Relaxed structures: amorphous SiO2/HfO2 with an oxide layer of 75% Mg and 25% Hg

Each slab has the added oxide between SiO2 below and HfO2 above. Learned potentials melted, quenched and relaxed it. DFT then relaxed only its middle, for up to 12 steps.

A slab (Hf24Hg2Mg6O104Si24), relaxed in r2SCAN:
160
Lattice="10.5 0 0 0 10.5 0 0 0 28" pbc="T T F"
O 1.528 5.65 5.173
O 10.086 7.745 5.272
O 4.692 8.739 5.314
O 2.846 0.21 5.422
O 0.362 1.265 5.448
O 2.357 2.89 5.374
O 7.409 8.107 5.361
O 3.949 4.829 5.798
O 2.122 8.178 5.793
O 8.904 10.155 5.842
Si 1.901 1.433 5.936
Si 2.369 4.428 5.928
Si 0.961 7.053 5.854
Si 8.849 8.543 5.993
Si 3.306 9.261 6.02
O 8.444 2.309 6.074
O 6.804 4.389 6.086
Si 5.981 8.136 6.124
Si 9.491 1.085 6.294
Si 5.364 5.053 6.567
O 5.612 6.641 6.607
Si 8.04 3.655 6.897
O 9.398 4.539 7.149
O 1.598 4.3 7.383
O 0.579 6.617 7.371
O 6.166 9.104 7.432
O 1.927 1.31 7.569
O 8.875 8.168 7.567
O 3.611 9.394 7.62
O 9.86 1.13 7.881
Si 0.256 5.11 7.887
O 5.057 4.369 7.998
O 7.438 3.297 8.374
Si 4.966 9.235 8.511
Si 0.757 1.27 8.685
Si 6.073 3.795 9.117
Si 9.137 8.052 9.173
O 4.978 0.052 9.399
O 0.318 5.126 9.503
O 0.474 2.544 9.638
O 5.301 2.505 9.612
O 4.937 8.038 9.608
O 1.041 0.061 9.688
O 0.325 8.001 9.707
O 8.426 6.857 9.875
O 9.058 9.538 9.909
O 6.375 4.763 10.304
Si 4.83 1.25 10.413
Si 0.426 3.861 10.519
Si 0.111 9.512 10.485
O 3.329 1.614 10.967
Mg 7.884 5.53 11.07
Si 4.509 7.827 11.177
O 1.828 3.916 11.333
O 4.357 6.202 11.324
Hg 1.308 6.902 11.322
O 9.605 4.149 11.448
O 5.827 0.936 11.645
O 3.17 8.585 11.597
Si 3.009 2.908 11.883
O 0.388 9.42 12.028
O 4.367 3.723 12.114
O 5.713 8.184 12.226
Si 5.069 5.164 12.343
Hg 8.616 2.949 12.726
O 6.674 5.044 12.722
Mg 1.943 8.968 13.11
Si 6.074 0.84 13.209
O 2.478 2.38 13.294
O 1.815 6.885 13.363
O 6.921 9.936 13.594
O 7.306 1.849 13.722
Si 6.274 8.402 13.738
O 4.538 5.702 13.86
O 4.889 1.052 14.207
O 7.257 7.237 14.205
O 0.428 1.788 14.661
Si 1.791 2.713 14.693
Hf 6.846 5.294 14.814
Hf 2.819 6.019 14.825
O 1.475 9.738 14.834
O 1.558 4.313 14.948
O 5.204 8.606 14.944
Mg 7.75 0.515 15.079
O 8.55 4.342 15.06
Si 0.345 0.28 15.308
O 9.354 10.251 15.485
O 5.676 3.892 15.56
Mg 4.701 2.224 15.701
O 2.708 2.417 16.001
O 2.896 7.594 15.98
O 6.632 0.44 16.63
O 3.365 5.162 16.849
Hf 5.458 9.202 16.802
O 0.814 0.388 16.876
O 7.21 5.668 16.901
Hf 8.946 4.355 17.048
O 0.218 5.456 17.02
Hf 1.941 9.027 16.984
O 3.669 10.248 17.028
O 0.124 8.238 17.067
O 7.264 8.435 17.141
Hf 1.722 4.016 17.311
Mg 9.001 9.241 17.339
O 10.364 2.911 17.398
Mg 5.851 4.094 17.505
O 5.016 2.324 17.84
O 7.596 3.039 17.839
O 5.113 7.718 18.17
Hf 6.972 1.281 18.431
Hf 3.614 1.091 18.541
Hf 3.64 6.387 18.489
Hf 0.123 6.824 18.54
Hf 7.189 6.905 18.51
Hf 0.333 1.332 18.559
O 2.079 2.483 18.629
O 2.089 7.715 18.583
O 8.889 0.391 18.683
O 8.883 5.341 18.919
O 8.923 7.873 18.933
O 5.407 0.001 19.015
O 1.881 5.171 19.011
O 5.378 5.271 19.001
O 1.849 10.426 19.021
O 0.134 1.174 20.633
O 3.635 1.173 20.635
O 7.137 1.175 20.635
O 0.137 6.422 20.633
O 3.636 6.423 20.63
O 7.135 6.425 20.633
O 0.14 3.897 20.829
O 3.638 3.896 20.83
O 7.138 3.898 20.828
O 0.142 9.147 20.831
O 3.638 9.146 20.831
O 7.138 9.148 20.829
Hf 1.889 5.011 21.117
Hf 5.388 5.011 21.116
Hf 8.889 5.011 21.115
Hf 1.89 10.261 21.12
Hf 5.388 10.262 21.12
Hf 8.89 10.261 21.118
Hf 0.138 2.425 22.218
Hf 3.638 2.426 22.22
Hf 7.138 2.426 22.218
Hf 0.139 7.675 22.217
Hf 3.638 7.673 22.217
Hf 7.137 7.675 22.217
O 1.886 1.133 22.59
O 5.388 1.133 22.59
O 8.888 1.129 22.59
O 1.889 3.574 22.647
O 5.389 3.573 22.644
O 8.888 3.571 22.64
O 1.89 6.382 22.587
O 5.386 6.382 22.587
O 8.887 6.379 22.587
O 1.889 8.823 22.649
O 5.388 8.822 22.645
O 8.889 8.819 22.641

A slab (Hf24Hg2Mg6O104Si24), relaxed in r2SCAN:
160
Lattice="10.5 0 0 0 10.5 0 0 0 28" pbc="T T F"
O 2.196 9.582 5.13
O 3.457 1.497 5.269
O 4.907 9.695 5.288
O 2.229 6.995 5.415
O 3.56 4.339 5.512
O 10.252 8.343 5.645
Si 3.481 10.419 5.7
Si 1.383 8.343 5.849
O 7.583 8.795 5.9
Si 3.714 2.834 6.199
Si 2.72 5.62 6.179
O 10.402 2.577 6.41
Si 6.082 9.27 6.365
O 9.355 0.16 6.485
O 1.267 4.969 6.499
Si 9.071 9.065 6.556
O 5.261 2.635 6.719
O 6.335 0.138 7.18
Si 0.986 3.529 7.173
O 5.471 8.047 7.229
Si 9.438 1.567 7.266
O 2.467 2.821 7.296
O 3.37 10.364 7.34
O 7.912 2.169 7.418
O 3.667 6.087 7.425
Si 6.341 1.71 7.535
O 1.453 8.596 7.455
O 9.073 8.654 8.145
Si 4.519 7.212 8.237
Si 2.511 9.425 8.358
O 0.241 3.894 8.547
O 10.253 1.353 8.66
O 9.43 6.233 8.885
O 3.45 8.221 8.948
O 5.93 1.674 9.14
O 5.304 6.452 9.43
Si 8.912 7.658 9.385
Si 9.893 4.847 9.523
O 1.833 10.404 9.457
O 7.39 7.849 9.818
Si 0.521 0.763 9.935
O 8.547 4.039 9.862
O 9.89 7.902 10.647
Si 6.085 1.889 10.732
Si 6.273 7.014 10.665
Hg 2.764 2.737 10.831
O 0.282 5.244 10.806
O 0.8 2.051 10.889
O 10.14 10.385 10.919
O 6.265 3.455 10.976
Si 7.645 4.274 11.205
O 7.142 5.797 11.338
O 7.123 0.966 11.543
O 4.599 1.682 11.505
O 5.515 7.867 11.736
Si 9.852 9.034 11.777
O 8.354 9.261 12.328
O 8.496 3.631 12.373
Si 0.649 5.561 12.35
Mg 10.053 2.53 12.544
O 1.346 4.024 12.643
O 1.696 6.738 12.598
Si 7.876 0.221 12.848
O 0.364 8.755 12.972
Si 4.343 1.581 13.196
Mg 5.06 8.802 13.273
O 9.162 1.003 13.442
O 2.835 2.188 13.423
O 9.984 5.634 13.446
O 4.096 0.043 13.495
Si 2.406 3.698 13.916
Si 1.554 7.967 13.868
O 6.691 10.459 13.915
O 3.565 4.739 13.968
O 3.244 8.11 14.013
O 5.306 2.456 14.074
Hg 7.145 3.143 14.437
O 1.441 9.48 14.923
Mg 3.285 6.309 14.96
O 1.304 6.884 15.149
O 1.37 3.613 15.164
O 8.865 3.672 15.283
Hf 10.273 5.069 15.346
O 5.323 9.002 15.332
Hf 3.318 9.931 15.341
Mg 10.077 10.223 15.374
O 8.264 9.35 15.534
Si 6.723 9.953 15.589
O 6.41 0.878 16.425
O 3.294 1.042 16.601
O 0.053 1.207 16.708
O 9.668 6.362 16.703
O 3.757 6.332 16.799
O 6.779 6.613 17.046
O 3.345 3.627 17.084
O 6.731 3.622 17.119
O 3.255 8.908 17.082
O 10.281 9.007 17.133
O 10.452 3.938 17.192
Mg 1.444 7.884 17.221
Hf 5.055 2.544 17.295
Hf 1.53 2.618 17.291
Mg 8.684 2.823 17.26
O 6.709 9.108 17.299
Hf 8.472 7.925 17.381
Hf 5.085 7.709 17.515
O 8.512 1.173 18.403
O 1.511 6.312 18.381
Hf 10.331 0.016 18.502
Hf 3.293 5.193 18.515
Hf 6.854 0.124 18.63
Hf 6.829 5.173 18.561
Hf 3.23 10.381 18.606
O 1.615 1.193 18.729
O 5.038 1.166 18.716
Hf 10.22 5.352 18.651
O 8.54 6.523 18.922
O 1.627 3.845 19.033
O 5.04 3.845 18.984
O 8.551 3.974 19.016
O 5.039 6.364 18.973
O 1.559 9.19 19.029
O 8.542 9.216 19.033
O 4.932 9.123 19.052
O 3.294 5.064 20.697
O 6.796 5.066 20.696
O 10.295 5.066 20.696
O 3.291 10.313 20.678
O 6.793 10.313 20.68
O 10.294 10.314 20.678
O 3.299 2.54 20.886
O 6.798 2.542 20.888
O 10.296 2.543 20.887
O 3.296 7.788 20.881
O 6.795 7.787 20.88
O 10.295 7.787 20.879
Hf 1.548 3.657 21.182
Hf 5.047 3.656 21.183
Hf 8.546 3.658 21.182
Hf 1.546 8.905 21.163
Hf 5.046 8.905 21.162
Hf 8.546 8.903 21.163
Hf 3.297 1.066 22.265
Hf 6.798 1.068 22.267
Hf 10.297 1.068 22.266
Hf 3.295 6.325 22.276
Hf 6.795 6.324 22.277
Hf 10.295 6.324 22.276
O 1.547 10.279 22.631
O 5.044 10.279 22.629
O 8.549 10.277 22.63
O 1.547 2.218 22.702
O 5.049 2.217 22.705
O 8.547 2.216 22.704
O 1.544 5.032 22.651
O 5.045 5.033 22.651
O 8.544 5.032 22.652
O 1.544 7.474 22.696
O 5.045 7.474 22.698
O 8.545 7.473 22.698

A slab (Hf24Hg2Mg6O104Si24), relaxed in r2SCAN:
160
Lattice="10.5 0 0 0 10.5 0 0 0 28" pbc="T T F"
O 2.8 1.732 5.028
O 3.78 4.45 5.121
O 2.109 9.531 5.261
O 5.702 6.305 5.376
O 2.849 6.98 5.453
Si 3.501 2.99 5.81
Si 4.111 5.93 5.772
O 8.087 7.658 5.847
Si 2.239 0.499 5.959
Si 1.842 8.138 6.102
O 8.111 5.045 6.249
Si 7.133 6.383 6.248
O 0.204 7.961 6.159
O 4.866 2.257 6.301
O 0.777 1.049 6.386
O 9.102 10.183 6.364
Si 9.228 8.556 6.616
O 8.94 2.442 6.673
Si 9.775 1.052 6.973
O 2.535 3.349 7.075
O 3.264 0.193 7.24
Si 8.142 3.76 7.274
O 4.159 5.885 7.396
O 6.579 3.515 7.552
O 2.259 8.384 7.671
Si 5.511 2.351 7.775
O 6.653 6.576 7.791
O 4.837 8.443 7.805
Si 3.508 9.333 8.134
Si 5.133 6.892 8.239
O 8.918 8.432 8.207
O 6.283 1.079 8.42
O 9.939 0.973 8.593
Si 2.794 3.078 8.644
O 4.367 2.756 8.844
O 8.663 4.085 8.785
O 1.789 1.992 9.189
O 2.671 4.507 9.419
O 4.599 6.546 9.734
O 3.265 9.729 9.714
Si 0.418 1.465 9.819
Si 8.572 8.497 9.771
Si 6.822 0.693 9.877
O 7.526 9.757 9.918
Si 8.641 3.294 10.205
O 7.968 6.997 10.194
O 7.64 2.035 10.364
Si 3.531 5.474 10.43
O 10.08 2.635 10.57
O 9.786 8.719 10.72
O 5.526 0.655 10.772
O 1.029 0.356 10.884
O 10.281 5.608 10.919
Si 2.576 10.14 11.146
O 8.01 4.468 11.226
Si 8.747 6.02 11.221
O 2.366 6.289 11.247
O 4.393 4.605 11.462
Si 1.103 5.446 11.906
O 3.423 0.732 12.037
O 2.143 8.947 12.124
Mg 0.23 9.317 12.142
O 1.553 3.977 12.221
Mg 6.103 4.154 12.204
Si 5.063 0.925 12.287
Mg 3.33 3.394 12.725
O 8.624 6.658 12.693
O 5.263 2.443 12.765
O 5.813 10.274 13.141
O 0.661 6.366 13.245
O 6.428 5.239 13.776
Si 9.725 6.985 13.851
Mg 2.243 7.921 13.918
O 10.159 8.569 13.873
Hg 5.502 7.022 14.092
Hg 7.352 0.163 14.334
O 3.4 3.953 14.521
O 4.12 8.469 14.708
O 2.019 9.796 14.902
O 9.089 6.53 15.24
O 9.01 0.469 15.389
O 2.323 6.401 15.392
O 4.678 0.503 15.534
Mg 6.389 4.32 15.529
Mg 0.084 9.557 15.516
Si 3.553 9.832 15.485
Si 3.282 5.08 15.587
O 4.838 5.497 16.014
O 6.749 2.689 16.735
O 0.124 7.89 16.987
O 2.756 4.663 17.094
O 7.17 5.256 17.149
O 7.016 7.828 17.102
O 3.161 9.939 17.125
O 0.103 2.45 17.216
O 7.07 0.122 17.303
O 3.454 2.17 17.349
O 10.47 5.301 17.308
Hf 8.843 6.58 17.286
O 0.111 10.46 17.266
Hf 8.876 1.189 17.361
Hf 5.333 1.29 17.356
Hf 1.675 6.514 17.499
Hf 5.481 6.606 17.643
O 3.604 7.322 17.553
Hf 1.715 1.283 17.715
O 8.649 2.721 18.744
Hf 7.022 3.884 18.692
Hf 10.462 3.903 18.737
Hf 7.072 9.181 18.719
Hf 3.448 3.728 18.788
O 8.815 7.982 18.844
Hf 3.542 8.931 18.842
Hf 0.039 9.078 18.777
O 5.317 2.754 18.901
O 1.699 7.939 19.035
O 5.157 0.023 19.057
O 8.838 0.03 19.145
O 1.712 2.699 19.15
O 5.227 5.251 19.115
O 5.407 8.029 19.122
O 1.752 5.258 19.228
O 8.733 5.255 19.184
O 1.784 10.487 19.252
O 0.005 4.123 20.864
O 3.506 4.122 20.86
O 7.006 4.121 20.862
O 0.005 9.373 20.86
O 3.506 9.371 20.861
O 7.005 9.372 20.862
O 0.006 1.399 21.058
O 3.506 1.398 21.057
O 7.006 1.399 21.058
O 3.506 6.649 21.059
O 7.007 6.648 21.058
O 0.007 6.651 21.055
Hf 1.755 0.286 21.343
Hf 5.256 0.286 21.345
Hf 8.755 0.287 21.345
Hf 1.755 5.537 21.346
Hf 5.256 5.536 21.346
Hf 8.757 5.536 21.346
Hf 0.006 2.872 22.446
Hf 3.506 2.872 22.444
Hf 7.006 2.873 22.446
Hf 0.006 8.121 22.444
Hf 3.506 8.122 22.445
Hf 7.008 8.121 22.445
O 1.759 4.167 22.818
O 5.252 4.167 22.819
O 8.753 4.168 22.82
O 1.754 9.417 22.816
O 5.255 9.416 22.819
O 8.755 9.416 22.818
O 1.755 1.726 22.869
O 5.256 1.726 22.87
O 8.756 1.728 22.871
O 1.755 6.976 22.87
O 5.257 6.976 22.87
O 8.758 6.976 22.871

A slab (Hf24Hg2Mg6O104Si24), relaxed in r2SCAN:
160
Lattice="10.5 0 0 0 10.5 0 0 0 29" pbc="T T F"
O 2.996 5.014 5.402
O 5.246 6.572 5.743
O 5.366 3.873 5.803
Si 4.455 5.193 6.105
O 7.318 8.254 6.338
O 0.257 4.085 6.367
O 7.016 1.911 6.542
Si 1.819 4.564 6.47
O 10.146 8.079 6.692
Si 5.887 7.631 6.828
O 3.101 0.407 6.923
O 2.465 3.141 6.991
Si 5.922 2.995 7.063
O 1.563 6.036 7.133
O 4.772 8.794 7.081
Si 8.675 8.676 7.175
O 8.685 10.321 7.224
O 2.119 8.527 7.51
Si 8.118 1.306 7.576
Si 0.922 7.451 7.572
Si 3.167 1.871 7.671
O 9.255 2.443 7.687
Si 3.418 9.474 7.656
O 4.739 2.2 7.819
Si 10.026 3.853 7.82
O 4.248 5.209 7.763
O 6.521 4.073 8.154
O 9.201 5.213 8.22
O 6.17 6.789 8.201
O 8.483 7.932 8.601
Si 5.619 5.339 8.673
O 7.323 1.287 8.991
O 0.644 3.569 8.974
O 2.486 1.594 9.127
Si 9.276 6.598 9.119
O 0.328 7.123 9.066
O 3.622 9.763 9.259
Si 1.706 2.791 9.903
O 5.139 5.196 10.224
O 1.175 9.941 10.199
O 9.389 0.476 10.347
O 2.869 3.81 10.377
Si 7.887 1.028 10.486
O 8.776 6.359 10.622
Si 2.716 9.567 10.569
Si 4.339 4.008 11.034
O 2.788 8.005 11.041
Si 0.314 0.512 11.05
O 0.901 2.031 11.076
O 5.38 2.779 11.091
O 7.916 2.432 11.305
O 7.058 10.485 11.393
O 0.466 7.045 11.857
O 2.953 10.461 11.952
Si 9.411 6.735 12.078
Si 6.592 2.791 12.179
Si 1.931 7.422 12.294
O 0.375 0.035 12.623
O 4.074 4.173 12.606
O 8.667 7.929 12.832
O 6.82 4.219 12.893
O 9.234 5.379 12.945
O 2.595 6.111 12.896
Si 6.792 0.06 13.019
Si 1.922 10.178 13.213
O 6.372 1.638 13.302
Hg 5.814 7.471 13.263
O 5.556 9.532 13.349
O 1.987 8.56 13.474
Si 2.995 4.749 13.657
Si 7.932 4.95 13.834
O 8.159 10.309 13.912
O 1.852 3.842 14.277
O 7.189 6.306 14.409
O 1.858 0.445 14.604
Mg 10.128 0.409 14.788
Hf 8.368 8.451 14.811
O 8.553 4.009 14.945
O 3.862 5.232 14.977
Mg 0.098 3.79 15.209
Hg 3.917 7.215 15.387
O 9.961 9.101 15.641
O 9.994 1.982 15.905
O 6.846 8.839 15.925
O 3.92 9.016 16.15
O 0.607 5.387 16.261
Mg 2.644 10.47 16.281
Mg 8.17 2.854 16.358
Mg 2.48 4.629 16.421
Hf 5.618 9.281 17.34
O 6.597 0.639 17.465
O 1.55 3.189 17.451
O 6.613 3.637 17.526
O 3.375 6.26 17.494
O 8.828 7.169 17.644
O 4.028 0.481 17.68
O 4.023 3.662 17.732
O 1.338 0.029 17.785
O 9.218 0.302 17.821
O 9.32 3.714 17.813
O 5.907 7.224 17.841
Mg 10.15 9.037 17.752
Hf 0.03 1.867 18.011
Hf 10.336 5.827 17.995
Hf 5.217 5.369 18.121
Hf 5.337 2.059 18.175
O 0.92 7.593 18.314
Hf 2.515 3.588 19.247
Hf 2.577 7.021 19.201
Hf 7.637 7.343 19.24
O 6.581 9.171 19.182
Hf 2.701 0.295 19.268
Hf 7.878 0.27 19.255
Hf 7.931 3.773 19.316
O 1.387 5.267 19.291
O 6.664 5.425 19.493
O 1.403 1.901 19.608
O 6.673 2.048 19.625
O 3.461 8.897 19.567
O 3.958 1.954 19.748
O 9.213 2.01 19.732
O 9.142 5.492 19.749
O 9.07 8.953 19.727
O 3.97 5.388 19.765
O 2.724 0.212 21.402
O 7.975 0.212 21.392
O 2.725 3.691 21.401
O 7.976 3.689 21.393
O 2.738 7.2 21.398
O 7.989 7.201 21.388
O 0.005 0.203 21.598
O 5.253 0.202 21.597
O 0.006 3.696 21.599
O 5.254 3.696 21.597
O 0.016 7.199 21.589
O 5.264 7.2 21.585
Hf 4.137 1.95 21.888
Hf 9.389 1.948 21.882
Hf 4.149 5.449 21.879
Hf 9.402 5.447 21.875
Hf 9.401 8.949 21.873
Hf 4.149 8.95 21.881
Hf 1.479 0.2 22.989
Hf 6.732 0.201 22.98
Hf 1.481 3.696 22.988
Hf 6.732 3.696 22.981
Hf 1.487 7.198 22.982
Hf 6.739 7.199 22.973
O 8.034 5.448 23.343
O 8.034 8.952 23.342
O 0.331 1.948 23.411
O 2.775 1.951 23.37
O 5.584 1.95 23.41
O 8.026 1.95 23.361
O 2.783 5.448 23.352
O 0.342 5.452 23.406
O 5.594 5.454 23.402
O 0.341 8.946 23.404
O 5.595 8.947 23.403
O 2.783 8.951 23.353

A slab (Hf24Hg2Mg6O104Si24), relaxed in r2SCAN:
160
Lattice="10.5 0 0 0 10.5 0 0 0 29" pbc="T T F"
O 10.183 8.895 5.464
O 0.717 1.18 5.687
O 9.416 6.224 5.735
O 10.373 3.712 5.813
O 7.665 4.291 6.085
O 4.187 0.811 6.182
O 5.076 3.48 6.227
Si 9.2 7.764 6.23
Si 0.645 10.102 6.159
O 7.568 8.087 6.284
O 2.205 9.547 6.315
O 2.51 2.918 6.364
Si 9.216 4.729 6.389
Si 0.905 2.618 6.49
O 4.89 8.663 6.637
Si 3.995 2.358 6.756
Si 6.223 4.49 6.833
O 5.842 6.102 6.794
Si 3.746 9.859 6.855
Si 6.169 7.696 7.093
O 10.27 10.38 7.492
O 9.73 7.758 7.765
O 9.373 4.705 8.019
O 0.59 2.769 8.11
O 4.166 2.169 8.376
O 6.368 3.982 8.36
Si 9.988 9.17 8.506
O 3.679 10.112 8.476
O 6.127 0.39 8.658
O 6.428 7.874 8.716
Si 10.389 3.931 9.032
Si 4.596 0.791 9.138
O 0.977 9.071 9.126
O 8.571 9.499 9.183
O 8.461 1.506 9.35
Si 7.525 0.197 9.456
O 0.877 5.12 9.51
Si 6.422 4.34 9.937
O 7.095 5.804 10.114
Si 6.283 7.198 10.188
O 9.947 3.267 10.409
O 4.724 6.888 10.57
O 4.379 0.818 10.722
Si 8.648 2.416 10.673
O 4.99 4.329 10.693
Si 1.26 8.888 10.737
O 7.324 3.304 10.758
O 6.997 0.123 10.981
Si 1.166 5.712 10.982
O 1.108 7.317 11.051
O 2.721 9.368 11.233
O 2.664 5.251 11.324
Si 4.227 5.573 11.429
O 6.91 7.997 11.464
O 0.101 9.678 11.571
Si 3.829 10.34 11.902
O 8.795 1.586 12.081
O 0.112 5.116 12.062
Si 7.429 0.754 12.391
O 4.987 9.414 12.57
Si 6.429 8.728 12.841
O 6.315 1.788 12.902
O 4.473 5.74 13.003
O 3.187 0.754 13.057
O 7.506 9.927 13.33
Hg 0.585 10.289 13.402
Hg 9.74 6.135 13.469
O 6.884 4.474 13.57
Si 6.277 3.063 13.898
O 6.527 7.8 14.148
Mg 5.918 5.984 14.345
Mg 3.574 4.732 14.405
O 4.76 3.077 14.528
O 2.184 3.454 14.745
Hf 3.057 1.577 14.855
O 9.193 7.147 15.113
O 1.313 0.462 15.152
O 7.135 2.473 15.229
O 9.82 2.848 15.304
Mg 7.7 8.627 15.572
O 4.583 5.602 15.813
O 4.443 0.878 15.944
Si 8.407 3.138 16.017
O 0.809 5.612 16.143
Hf 0.885 3.534 16.241
Si 10.384 6.968 16.245
O 8.229 4.716 16.265
O 0.785 8.273 16.314
O 9.059 9.842 16.314
Mg 5.548 2.41 16.451
O 2.106 2.089 17.084
Hf 0.859 10.161 17.065
O 6.573 9.179 17.239
O 8.332 2.403 17.452
Mg 4.787 10.232 17.493
O 6.383 6.613 17.718
O 9.545 6.752 17.669
O 2.773 9.915 17.728
Hf 8.047 0.164 17.806
Hf 4.497 5.681 17.787
O 2.892 6.959 17.832
O 6.199 1.172 17.867
O 5.839 3.969 17.911
O 10.072 0.848 18.075
Hf 7.888 5.379 18.134
O 0.258 3.943 18.194
Mg 1.462 5.593 18.334
O 3.028 4.341 18.447
O 0.798 9.172 18.974
Hf 2.746 2.488 19.064
Hf 9.748 2.511 19.222
Hf 6.333 8.104 19.167
Hf 2.796 8.393 19.161
O 4.684 9.218 19.243
O 8.196 9.217 19.249
Hf 6.452 2.593 19.285
Hf 9.809 7.962 19.381
O 8.092 3.95 19.477
O 4.505 1.835 19.679
O 4.738 6.662 19.701
O 8.048 1.365 19.767
O 1.09 1.759 19.824
O 0.985 6.737 19.788
O 8.05 6.705 19.753
O 2.811 2.711 21.391
O 6.31 2.708 21.392
O 9.816 2.713 21.393
O 2.809 7.96 21.39
O 6.314 7.957 21.387
O 9.821 7.962 21.39
O 2.812 0.183 21.591
O 6.311 0.18 21.585
O 9.813 0.183 21.59
O 2.807 5.433 21.588
O 6.309 5.43 21.584
O 9.811 5.433 21.584
Hf 1.062 1.298 21.877
Hf 4.56 1.297 21.876
Hf 8.06 1.295 21.877
Hf 1.06 6.55 21.874
Hf 4.558 6.545 21.87
Hf 8.059 6.545 21.872
Hf 2.807 3.96 22.977
Hf 6.307 3.959 22.976
Hf 9.81 3.962 22.977
Hf 2.811 9.209 22.976
Hf 6.311 9.207 22.974
Hf 9.813 9.211 22.978
O 1.06 2.668 23.349
O 4.559 2.663 23.349
O 8.056 2.664 23.348
O 4.562 7.912 23.343
O 8.061 7.914 23.343
O 1.056 5.111 23.403
O 4.559 5.105 23.398
O 8.059 5.106 23.399
O 1.06 7.917 23.35
O 1.063 10.359 23.407
O 4.562 10.354 23.401
O 8.059 10.355 23.402

A slab (Hf24Hg2Mg6O104Si24), relaxed in r2SCAN:
160
Lattice="10.5 0 0 0 10.5 0 0 0 29" pbc="T T F"
O 1.71 0.561 5.491
O 2.025 3.406 5.618
O 8.828 3.955 5.929
O 2.77 6.049 5.881
O 9.518 6.581 5.871
O 4.935 7.755 5.994
O 2.35 8.626 5.999
O 10.242 9.147 5.965
Si 1.447 2 6.212
O 10.325 1.927 6.335
Si 1.227 9.735 6.334
O 7.623 1.511 6.439
Si 3.375 7.465 6.449
O 7.717 8.217 6.545
Si 2.111 4.739 6.595
Si 8.882 2.516 6.707
Si 9.522 5.212 6.713
Si 9.323 7.994 6.653
Si 6.15 8.318 6.965
O 0.576 4.932 7.093
O 5.924 9.937 7.058
Si 6.875 0.625 7.606
O 2.175 1.933 7.669
O 3.033 4.495 7.89
O 1.116 10.161 7.924
O 8.635 5.38 8.081
O 3.365 7.484 8.075
O 9.944 7.774 8.159
O 8.842 2.826 8.304
O 5.944 7.46 8.345
O 8.086 10.448 8.451
O 5.98 1.523 8.598
Si 1.67 0.915 8.821
Si 8.258 4.146 9.056
Si 4.543 7.228 9.164
O 6.67 3.954 9.279
Si 3.382 4.398 9.463
Si 5.844 2.683 9.73
Si 9.563 7.874 9.711
O 2.841 0.273 9.757
O 0.761 1.778 9.849
O 4.299 3.102 9.772
O 4.21 5.769 9.832
O 7.933 7.94 9.754
Si 7.966 9.596 9.838
O 4.455 8.401 10.25
O 9.582 9.521 10.306
O 2.079 4.079 10.412
O 8.904 4.364 10.487
O 6.62 9.969 10.61
O 10.259 7.104 10.91
Si 1.437 2.699 11.026
O 6.447 2.501 11.261
Si 5.388 9.138 11.338
Si 2.878 0.233 11.399
O 2.555 1.794 11.807
Mg 9.031 5.74 11.772
Mg 0.187 8.903 11.941
O 4.472 10.443 11.876
O 1.91 9.664 12.049
O 0.279 2.991 12.083
Si 6.907 3.58 12.479
O 7.07 5.199 12.526
O 5.744 8.103 12.454
O 8.285 2.925 13.087
Mg 5.7 0.897 13.239
O 7.266 10.295 13.213
Si 9.845 3.287 13.347
O 9.443 8.614 13.335
O 5.618 3.145 13.442
O 9.941 4.97 13.476
Mg 6.305 6.763 13.635
Si 8.198 9.298 14.049
O 4.013 1.138 14.641
O 10.417 2.559 14.659
O 7.288 8.174 14.813
Hg 2.938 7.296 15.045
O 4.921 6.444 15.088
O 6.512 1.402 15.278
Hf 5.069 2.836 15.292
Hg 0.247 5.495 15.287
O 8.843 10.403 15.27
O 1.699 0.078 15.574
Si 3.313 0.151 15.739
O 4.046 9.181 15.73
Si 7.716 0.784 16.122
Hf 0.127 1.161 16.127
O 6.392 4.132 16.072
O 3.686 3.993 16.226
Mg 5.987 8.671 16.193
O 8.665 1.928 16.771
Hf 5.183 5.549 16.937
O 7.009 10.23 17.146
O 3.626 0.829 17.204
O 0.814 5.477 17.196
O 1.006 2.518 17.35
O 6.274 7.176 17.432
Mg 7.637 3.536 17.502
Hf 2.313 4.088 17.818
O 3.397 6.041 17.91
O 10.311 0.246 18.019
O 10.241 7.706 18.328
O 6.53 2.156 18.391
O 9.178 4.016 18.597
O 6.145 4.728 18.596
O 3.686 3.053 18.877
Hf 6.825 0.21 19.141
Hf 3.178 0.7 19.115
Hf 10.242 5.771 19.069
O 2.469 9.316 19.056
Hf 10.251 2.375 19.187
O 5.534 9.161 19.179
Hf 10.138 9.286 19.335
O 1.035 4.09 19.424
Hf 3.199 7.495 19.404
Hf 6.749 7.516 19.369
O 8.161 9.137 19.476
Hf 5.511 3.227 19.636
O 8.594 1.247 19.906
O 1.431 1.262 19.901
O 8.451 6.401 19.899
O 1.521 6.603 19.932
O 4.999 1.095 19.969
O 4.975 6.665 19.987
O 3.218 2.595 21.544
O 6.718 2.602 21.55
O 10.212 2.599 21.539
O 3.226 7.843 21.54
O 10.217 7.845 21.535
O 6.733 7.85 21.544
O 3.225 0.068 21.732
O 6.723 0.072 21.739
O 10.219 0.071 21.729
O 3.223 5.316 21.74
O 6.722 5.323 21.747
O 10.222 5.317 21.736
Hf 1.471 1.183 22.018
Hf 4.973 1.187 22.03
Hf 8.471 1.19 22.024
Hf 1.472 6.429 22.022
Hf 4.973 6.434 22.029
Hf 8.475 6.438 22.026
Hf 3.219 3.845 23.132
Hf 10.218 3.846 23.128
Hf 6.72 3.852 23.136
Hf 3.224 9.097 23.122
Hf 6.728 9.1 23.128
Hf 10.223 9.099 23.118
O 1.463 2.549 23.493
O 4.966 2.552 23.506
O 8.471 2.557 23.502
O 1.472 7.802 23.488
O 4.978 7.803 23.499
O 8.483 7.806 23.501
O 1.474 10.243 23.543
O 1.47 4.993 23.556
O 4.967 4.995 23.56
O 8.472 5 23.557
O 4.973 10.243 23.552
O 8.476 10.25 23.55
